Relaxed point defects in Rh3In2Ge5 (I4/mmm)

Each is one defect in a periodic cell, named by the atoms that it adds and removes. Nearby atoms may have rearranged, and its site needn't be the most stable one. Unless it was free, the lattice is the bulk crystal's, which may come from another functional.

One interstitial H atom (Ge10HIn4Rh6), relaxed in r2SCAN with the lattice free:
21
Lattice="-9.1064 9.1064 0 13.6596 -13.6596 4.245 -9.1064 18.2128 0" pbc="T T T"
Rh -6.016 9.099 0.01
Rh -9.104 12.187 0.01
Rh -9.104 15.116 0.01
Rh -12.193 18.205 0.01
H -9.104 18.205 1.062
Ge -1.592 7.505 1.389
Ge -7.511 10.693 1.389
Rh -4.551 13.652 1.444
Ge -7.511 16.611 1.389
Ge -10.698 19.799 1.389
Ge 0.002 4.545 2.131
Ge -4.551 9.099 2.131
Rh -9.104 18.205 2.628
Ge 6.017 -3.099 2.884
Ge 3.093 3.083 2.884
Ge -3.089 12.19 2.884
Ge -6.013 15.114 2.884
In 9.108 -6.849 4.211
In 2.268 -0.008 4.211
In 0.002 6.833 4.211
In -2.264 9.099 4.211
